Relaxed structures from a DFT study of CH3CCHC(CH2)O adsorbed on Ni/Si-terminated NiSi(111)

They can include metastable forms and reference structures, such as a clean host or a free molecule. Learned potentials proposed many of the starting structures, and made any amorphous part.

A slab (C5H6Ni42OSi48), relaxed in rev-vdW-DF2 with the first 51 atoms held:
102
Lattice="12.2077 0 0 -3.6401 9.4845 0 0 0 25" pbc="T T F"
Si 10.925 0.632 6
Si 5.643 3.794 6
Si 0.36 6.955 6
Ni 10.224 2.833 6.214
Ni 4.942 5.995 6.214
Ni -0.341 9.156 6.214
Si 5.426 0.475 6.349
Si 0.144 3.637 6.349
Si 7.069 6.798 6.349
Si 1.746 1.488 6.425
Si 8.671 4.65 6.425
Si 3.389 7.811 6.425
Ni 3.874 2.291 6.56
Ni -1.409 5.453 6.56
Ni 5.516 8.614 6.56
Si 8.455 1.331 6.774
Si 3.172 4.492 6.774
Si -2.11 7.654 6.774
Ni 6.365 2.25 7.511
Ni 1.083 5.412 7.511
Ni 8.008 8.573 7.511
Ni -0.119 1.743 7.78
Ni 6.806 4.905 7.78
Ni 1.523 8.066 7.78
Si 9.998 2.662 8.517
Si 4.716 5.824 8.517
Si -0.567 8.985 8.517
Ni 2.372 1.702 8.731
Ni 9.297 4.863 8.731
Ni 4.015 8.025 8.731
Si 6.102 0.357 8.942
Si 4.499 2.505 8.866
Si 0.82 3.518 8.942
Si -0.783 5.667 8.866
Si 7.745 6.68 8.942
Si 6.142 8.828 8.866
Ni 8.229 1.16 9.077
Ni 2.947 4.321 9.077
Ni -2.336 7.483 9.077
Si 0.603 0.2 9.291
Si 7.528 3.361 9.291
Si 2.246 6.522 9.291
Ni 10.721 1.119 10.028
Ni 5.438 4.28 10.028
Ni 0.156 7.441 10.028
Ni 4.236 0.612 10.296
Ni -1.046 3.773 10.296
Ni 5.879 6.934 10.296
Si 2.147 1.531 11.033
Si 9.072 4.692 11.033
Si 3.789 7.854 11.033
Ni 6.727 0.565 11.197
Ni 1.439 3.711 11.204
Ni 8.325 6.905 11.242
Si 8.851 1.295 11.38
Si 3.576 4.459 11.436
Si -0.094 5.537 11.435
Si -1.764 7.66 11.408
Si 5.158 2.346 11.532
Si 6.888 8.724 11.545
Ni 7.309 3.158 11.623
Ni 2.039 6.317 11.575
Ni 0.438 0.051 11.689
Si 6.649 5.363 11.735
Si 1.38 8.544 11.749
Si -0.329 2.229 11.791
Ni 9.789 3.067 12.466
Ni 4.497 6.258 12.523
Ni -0.723 9.388 12.52
Ni -1.969 5.727 12.76
Ni 4.959 8.903 12.84
Ni 3.244 2.51 12.969
Si 1.222 3.542 13.531
Si 6.573 0.228 13.59
Ni 0.453 5.642 13.699
Si 1.494 1.044 13.837
Ni 5.697 2.449 13.759
Ni 6.434 4.891 13.902
Si 6.165 7.119 13.852
Si -0.942 7.445 13.875
Ni 1.227 8.108 13.922
Ni 7.338 8.979 13.884
Si 9.43 1.246 13.977
Ni -0.627 1.989 14.025
Si 2.609 6.264 13.967
Si 7.843 3.064 14.055
Si 4.227 4.363 14.068
Si -1.308 4.17 14.336
Si 4.278 0.79 14.413
Si 8.668 5.38 14.413
O -1.767 7.903 15.278
C 0.478 0.867 15.384
C 9.151 7.844 15.642
C 8.422 9.039 15.675
C 8.688 6.507 16.034
H 1.164 2.708 16.359
H 7.562 9.039 16.361
H 7.684 6.508 16.475
C 0.709 1.737 16.61
H 9.418 6.049 16.719
H -0.236 1.937 17.143
H 1.383 1.209 17.308

A slab (C5H6Ni42OSi48), relaxed in rev-vdW-DF2 with the first 51 atoms held:
102
Lattice="12.2077 0 0 -3.6401 9.4845 0 0 0 25" pbc="T T F"
Si 10.925 0.632 6
Si 5.643 3.794 6
Si 0.36 6.955 6
Ni 10.224 2.833 6.214
Ni 4.942 5.995 6.214
Ni -0.341 9.156 6.214
Si 5.426 0.475 6.349
Si 0.144 3.637 6.349
Si 7.069 6.798 6.349
Si 1.746 1.488 6.425
Si 8.671 4.65 6.425
Si 3.389 7.811 6.425
Ni 3.874 2.291 6.56
Ni -1.409 5.453 6.56
Ni 5.516 8.614 6.56
Si 8.455 1.331 6.774
Si 3.172 4.492 6.774
Si -2.11 7.654 6.774
Ni 6.365 2.25 7.511
Ni 1.083 5.412 7.511
Ni 8.008 8.573 7.511
Ni -0.119 1.743 7.78
Ni 6.806 4.905 7.78
Ni 1.523 8.066 7.78
Si 9.998 2.662 8.517
Si 4.716 5.824 8.517
Si -0.567 8.985 8.517
Ni 2.372 1.702 8.731
Ni 9.297 4.863 8.731
Ni 4.015 8.025 8.731
Si 6.102 0.357 8.942
Si 4.499 2.505 8.866
Si 0.82 3.518 8.942
Si -0.783 5.667 8.866
Si 7.745 6.68 8.942
Si 6.142 8.828 8.866
Ni 8.229 1.16 9.077
Ni 2.947 4.321 9.077
Ni -2.336 7.483 9.077
Si 0.603 0.2 9.291
Si 7.528 3.361 9.291
Si 2.246 6.522 9.291
Ni 10.721 1.119 10.028
Ni 5.438 4.28 10.028
Ni 0.156 7.441 10.028
Ni 4.236 0.612 10.296
Ni -1.046 3.773 10.296
Ni 5.879 6.934 10.296
Si 2.147 1.531 11.033
Si 9.072 4.692 11.033
Si 3.789 7.854 11.033
Ni 6.729 0.576 11.224
Ni 8.354 6.885 11.214
Ni 1.412 3.728 11.282
Si 8.867 1.367 11.42
Si 3.57 4.487 11.405
Si -0.11 5.559 11.396
Si -1.714 7.699 11.399
Si 5.18 2.375 11.482
Si 6.811 8.696 11.501
Ni 7.32 3.209 11.625
Ni 2.045 6.331 11.56
Ni -3.262 9.479 11.552
Si -0.336 2.207 11.786
Si 6.603 5.401 11.828
Si 1.325 8.555 11.786
Ni 4.485 6.286 12.529
Ni 9.721 3.159 12.621
Ni -1.999 5.82 12.738
Ni -0.848 9.426 12.679
Ni 4.919 8.944 12.843
Ni 3.28 2.598 12.858
Si 6.542 0.299 13.606
Ni 0.496 5.665 13.567
Ni 5.728 2.53 13.694
Si 1.237 3.412 13.675
Si 8.272 6.706 13.72
Ni 7.37 8.888 13.756
Si 0.881 0.249 13.867
Si 2.587 6.403 13.929
Si 9.445 1.229 14.038
Ni -0.596 1.954 13.984
Si 4.151 4.403 14.027
Ni 6.305 5.099 14.04
Ni 1.146 8.187 13.967
Si 7.882 3.214 14.105
Si -1.015 7.397 14.142
Si -1.131 4.21 14.18
Si 5.799 7.287 14.218
Si 4.219 0.914 14.276
C 7.632 4.513 15.461
C 8.448 5.738 15.728
O -1.668 4.632 15.758
C 9.837 5.762 15.947
C -1.613 7.005 16.049
H 7.908 6.543 16.251
H -2.203 7.848 16.431
H 6.313 3.125 16.535
H -0.67 6.883 16.597
C 6.972 3.984 16.733
H 6.368 4.767 17.222
H 7.753 3.669 17.45

A slab (C5H6Ni42OSi48), relaxed in rev-vdW-DF2 with the first 51 atoms held:
102
Lattice="12.2077 0 0 -3.6401 9.4845 0 0 0 25" pbc="T T F"
Si 10.925 0.632 6
Si 5.643 3.794 6
Si 0.36 6.955 6
Ni 10.224 2.833 6.214
Ni 4.942 5.995 6.214
Ni -0.341 9.156 6.214
Si 5.426 0.475 6.349
Si 0.144 3.637 6.349
Si 7.069 6.798 6.349
Si 1.746 1.488 6.425
Si 8.671 4.65 6.425
Si 3.389 7.811 6.425
Ni 3.874 2.291 6.56
Ni -1.409 5.453 6.56
Ni 5.516 8.614 6.56
Si 8.455 1.331 6.774
Si 3.172 4.492 6.774
Si -2.11 7.654 6.774
Ni 6.365 2.25 7.511
Ni 1.083 5.412 7.511
Ni 8.008 8.573 7.511
Ni -0.119 1.743 7.78
Ni 6.806 4.905 7.78
Ni 1.523 8.066 7.78
Si 9.998 2.662 8.517
Si 4.716 5.824 8.517
Si -0.567 8.985 8.517
Ni 2.372 1.702 8.731
Ni 9.297 4.863 8.731
Ni 4.015 8.025 8.731
Si 6.102 0.357 8.942
Si 4.499 2.505 8.866
Si 0.82 3.518 8.942
Si -0.783 5.667 8.866
Si 7.745 6.68 8.942
Si 6.142 8.828 8.866
Ni 8.229 1.16 9.077
Ni 2.947 4.321 9.077
Ni -2.336 7.483 9.077
Si 0.603 0.2 9.291
Si 7.528 3.361 9.291
Si 2.246 6.522 9.291
Ni 10.721 1.119 10.028
Ni 5.438 4.28 10.028
Ni 0.156 7.441 10.028
Ni 4.236 0.612 10.296
Ni -1.046 3.773 10.296
Ni 5.879 6.934 10.296
Si 2.147 1.531 11.033
Si 9.072 4.692 11.033
Si 3.789 7.854 11.033
Ni 6.73 0.565 11.199
Ni 1.423 3.721 11.225
Ni 8.355 6.879 11.244
Si 8.863 1.373 11.423
Si 3.574 4.512 11.411
Si -1.704 7.678 11.405
Si 6.792 8.698 11.446
Si 5.168 2.365 11.513
Ni 7.31 3.16 11.549
Si -0.12 5.549 11.457
Ni -3.258 9.466 11.533
Ni 2.022 6.34 11.575
Si 6.584 5.376 11.808
Si 1.333 8.558 11.79
Si -0.328 2.203 11.857
Ni -0.785 9.481 12.526
Ni 4.465 6.319 12.554
Ni 9.724 3.102 12.741
Ni -2.025 5.827 12.838
Ni 4.925 8.977 12.84
Ni 3.265 2.633 12.864
Si 6.552 0.352 13.584
Si 1.236 3.538 13.569
Si 8.163 6.598 13.643
Ni 7.398 8.843 13.639
Ni 5.712 2.586 13.745
Ni 0.432 5.765 13.669
Si 0.94 0.095 13.854
Si 7.784 3.464 13.86
Si 4.147 4.433 14.034
Ni 6.316 5.141 14.023
Si 2.567 6.442 13.951
Si -1.071 7.614 14.027
Ni 1.133 8.239 13.981
Ni -0.491 1.958 14.146
Si 9.526 1.115 14.165
Si -1.152 4.26 14.247
Si 5.804 7.337 14.23
Si 4.19 0.946 14.257
O -1.351 4.096 15.923
C 9.013 1.239 15.996
C 11.014 2.716 16.146
C 0.078 2.16 16.208
H 6.899 0.89 16.256
H 0.959 2.804 16.259
H 4.256 8.92 16.386
C 7.868 0.512 16.628
H 0.179 1.156 16.623
C 9.82 2.049 16.704
H 7.877 0.621 17.724
H 9.627 2.27 17.764

A slab (C5H6Ni42OSi48), relaxed in rev-vdW-DF2 with the first 51 atoms held:
102
Lattice="12.2077 0 0 -3.6401 9.4845 0 0 0 25" pbc="T T F"
Si 10.925 0.632 6
Si 5.643 3.794 6
Si 0.36 6.955 6
Ni 10.224 2.833 6.214
Ni 4.942 5.995 6.214
Ni -0.341 9.156 6.214
Si 5.426 0.475 6.349
Si 0.144 3.637 6.349
Si 7.069 6.798 6.349
Si 1.746 1.488 6.425
Si 8.671 4.65 6.425
Si 3.389 7.811 6.425
Ni 3.874 2.291 6.56
Ni -1.409 5.453 6.56
Ni 5.516 8.614 6.56
Si 8.455 1.331 6.774
Si 3.172 4.492 6.774
Si -2.11 7.654 6.774
Ni 6.365 2.25 7.511
Ni 1.083 5.412 7.511
Ni 8.008 8.573 7.511
Ni -0.119 1.743 7.78
Ni 6.806 4.905 7.78
Ni 1.523 8.066 7.78
Si 9.998 2.662 8.517
Si 4.716 5.824 8.517
Si -0.567 8.985 8.517
Ni 2.372 1.702 8.731
Ni 9.297 4.863 8.731
Ni 4.015 8.025 8.731
Si 6.102 0.357 8.942
Si 4.499 2.505 8.866
Si 0.82 3.518 8.942
Si -0.783 5.667 8.866
Si 7.745 6.68 8.942
Si 6.142 8.828 8.866
Ni 8.229 1.16 9.077
Ni 2.947 4.321 9.077
Ni -2.336 7.483 9.077
Si 0.603 0.2 9.291
Si 7.528 3.361 9.291
Si 2.246 6.522 9.291
Ni 10.721 1.119 10.028
Ni 5.438 4.28 10.028
Ni 0.156 7.441 10.028
Ni 4.236 0.612 10.296
Ni -1.046 3.773 10.296
Ni 5.879 6.934 10.296
Si 2.147 1.531 11.033
Si 9.072 4.692 11.033
Si 3.789 7.854 11.033
Ni 8.395 6.902 11.222
Ni 6.7 0.56 11.301
Ni 1.441 3.735 11.276
Si 8.862 1.303 11.416
Si 5.218 2.391 11.361
Si 3.59 4.527 11.437
Si -0.108 5.553 11.418
Si -1.68 7.718 11.428
Si 6.853 8.686 11.528
Ni 0.417 0.016 11.59
Ni 7.351 3.178 11.56
Ni 2.051 6.323 11.597
Si -0.321 2.212 11.734
Si 6.633 5.406 11.773
Si 1.301 8.526 11.808
Ni 9.767 3.117 12.496
Ni 3.336 2.572 12.686
Ni 4.462 6.267 12.667
Ni -0.851 9.482 12.74
Ni -1.99 5.768 12.789
Ni 4.953 8.899 12.857
Ni 5.848 2.453 13.531
Ni 0.421 5.645 13.612
Si 8.254 6.665 13.623
Si 6.558 0.181 13.708
Si 1.26 3.335 13.715
Ni 7.451 8.888 13.79
Ni -0.617 1.91 13.88
Si 7.926 3.201 13.944
Ni 6.527 5.017 13.95
Si 9.452 1.221 14.031
Si 4.41 4.21 13.979
Si -1.07 7.492 13.986
Ni 1.146 8.133 14.008
Si 2.527 6.172 14.1
Si 0.989 0.365 14.186
Si 4.258 1.013 14.201
Si -1.119 4.086 14.176
Si 5.916 7.235 14.239
C 3.173 4.638 15.363
C 2.154 3.524 15.618
O 3.749 1.716 15.71
C 2.494 2.146 15.893
C 1.518 1.099 16.089
H 1.264 3.842 16.185
H 0.553 1.422 16.493
H 4.437 6.052 16.466
H 1.932 0.231 16.617
C 3.736 5.224 16.659
H 4.281 4.449 17.226
H 2.925 5.609 17.299
